Relaxed structures from a DFT study of F on C's site in SiC (P63mc); 4H polytype, on the C site with 4 Si at 1.88 to 1.90 Å

They can include metastable forms, forms that only their symmetry keeps from distorting, and reference structures, such as a clean host or a free molecule. Many lattices were held, and may come from another functional. Learned potentials proposed many of the starting structures, and made any amorphous part.

A supercell with the defect (79 C, 1 F and 80 Si atoms, charge -1), relaxed in r2SCAN:
160
Lattice="-6.1558 10.6622 0 7.6948 -2.6655 -10.0772 -12.3116 -5.3311 0" pbc="T T T"
Si 0.038 -5.345 -10.068
Si 1.524 -2.607 -10.073
Si 4.65 -2.592 -10.074
Si -6.167 -0.032 -10.076
Si -0.002 -0.006 -10.073
Si -7.629 2.657 -10.075
Si 1.47 2.674 -10.073
Si -0.027 5.331 -10.069
Si -4.462 2.51 -10.003
Si -1.701 2.525 -10.004
Si -3.067 5.636 -10.043
C -6.154 -5.325 -8.2
C -3.071 -5.335 -8.2
C -7.709 -2.66 -8.207
C -4.617 -2.667 -8.2
C -1.527 -2.666 -8.206
C 1.541 -2.648 -8.183
C 4.623 -2.645 -8.188
C -9.237 0 -8.191
C -6.161 -0.007 -8.189
C -3.076 -0.011 -8.185
C 0 0.002 -8.181
C 3.075 0.012 -8.19
C -10.768 2.66 -8.21
C -7.684 2.663 -8.191
C 1.524 2.671 -8.184
C -6.146 5.332 -8.186
C -3.076 5.341 -8.21
C -0.007 5.335 -8.184
C -4.615 2.642 -8.134
C -1.546 2.648 -8.134
Si -4.614 -6.227 -7.574
Si -3.067 -3.553 -7.574
Si 0.002 -3.552 -7.555
Si -6.167 -3.546 -7.573
Si -7.699 -0.891 -7.558
Si -4.619 -0.892 -7.554
Si -1.538 -0.895 -7.553
Si -9.231 1.778 -7.564
Si 3.072 1.786 -7.558
Si -7.69 4.441 -7.552
Si -4.621 4.434 -7.558
Si -1.538 4.438 -7.558
Si 1.534 4.446 -7.555
Si 0.003 7.116 -7.56
Si 1.541 -0.875 -7.545
Si 4.618 -0.871 -7.548
Si -6.16 1.768 -7.543
Si -3.082 1.76 -7.514
Si -0.002 1.775 -7.54
Si -3.074 7.135 -7.546
C -7.685 -6.208 -5.671
C -9.238 -3.549 -5.661
C -6.187 -3.534 -5.705
C -3.046 -3.535 -5.706
C -10.776 -0.887 -5.661
C -7.698 -0.888 -5.663
C -4.62 -0.889 -5.677
C -1.536 -0.886 -5.657
C 1.545 -0.881 -5.652
C -12.315 1.775 -5.668
C -9.234 1.773 -5.669
C -6.165 1.776 -5.654
C -10.772 4.402 -5.708
C -7.705 4.447 -5.672
C -4.619 4.447 -5.663
C -1.549 4.444 -5.665
C -6.153 7.112 -5.66
C -3.076 7.113 -5.662
C -3.081 1.77 -5.635
C 0.002 1.776 -5.648
Si -4.616 -2.715 -5.057
Si -10.772 2.662 -5.052
Si -9.213 -5.327 -5.033
Si -6.09 -5.299 -5.037
Si -10.771 -2.666 -5.033
Si -7.692 -2.666 -5.044
Si -1.541 -2.666 -5.043
Si -9.23 0.001 -5.04
Si -6.15 -0.003 -5.043
Si -3.087 -0.009 -5.036
Si 0.002 0.001 -5.029
Si -13.842 2.682 -5.043
Si -7.701 2.677 -5.043
Si -4.625 2.666 -5.036
Si -1.542 2.666 -5.034
Si -6.175 5.332 -5.038
Si -3.085 5.335 -5.037
Si -0.005 5.333 -5.042
Si -9.295 5.363 -5.041
Si -4.617 8.001 -5.036
C -4.614 -2.576 -3.174
C -12.313 -0.003 -3.154
C -9.23 -0.008 -3.15
C -6.156 0.015 -3.154
C -13.853 2.655 -3.156
C -10.772 2.657 -3.157
C -7.699 2.663 -3.156
C -3.087 5.333 -3.15
Si -10.774 6.233 -3.212
C -9.22 -5.327 -3.139
C -10.766 -2.667 -3.147
C -7.677 -2.672 -3.143
C -3.072 0.02 -3.15
C 0.003 -0.001 -3.141
C -4.625 2.677 -3.148
C -1.537 2.676 -3.149
C -12.358 5.281 -3.139
C -9.187 5.289 -3.144
C -6.168 5.34 -3.143
C -7.708 7.995 -3.141
C -4.617 8 -3.15
Si -7.661 -4.457 -2.494
Si -10.758 -4.448 -2.519
Si -12.305 -1.777 -2.521
Si -9.218 -1.787 -2.52
Si -6.145 -1.752 -2.524
Si -3.082 -1.747 -2.522
Si -13.857 0.883 -2.525
Si -10.769 0.879 -2.524
Si -7.693 0.895 -2.53
Si -4.618 0.9 -2.523
Si -1.532 0.9 -2.525
Si -12.314 3.534 -2.514
Si -9.233 3.541 -2.515
Si -15.382 3.554 -2.52
Si -6.171 3.563 -2.521
Si -3.083 3.558 -2.522
Si -7.724 6.212 -2.495
Si -4.632 6.222 -2.522
Si -6.162 8.879 -2.519
F -10.728 6.931 -0.851
C -10.731 -4.454 -0.626
C -12.298 -1.783 -0.63
C -9.206 -1.803 -0.626
C -6.176 -1.694 -0.618
C -3.04 -1.674 -0.617
C -10.769 0.843 -0.63
C -13.868 0.864 -0.63
C -7.699 0.9 -0.633
C -4.613 0.919 -0.623
C -1.507 0.92 -0.631
C -15.382 3.545 -0.625
C -12.316 3.456 -0.624
C -9.24 3.475 -0.627
C -6.174 3.566 -0.623
C -3.082 3.558 -0.629
C -13.717 6.193 -0.598
C -7.826 6.206 -0.597
C -4.658 6.22 -0.627
C -6.167 8.873 -0.626
Si -10.756 -2.676 -0.004
Si -13.84 -2.648 -0.005
Si -12.317 -0.015 -0.005
Si -9.219 -0.019 -0.01
Si -10.772 2.602 0
Si -4.625 2.69 -0.001
Si -18.447 5.325 -0.011
Si -3.106 5.33 -0.01
Si -4.624 7.996 -0.002
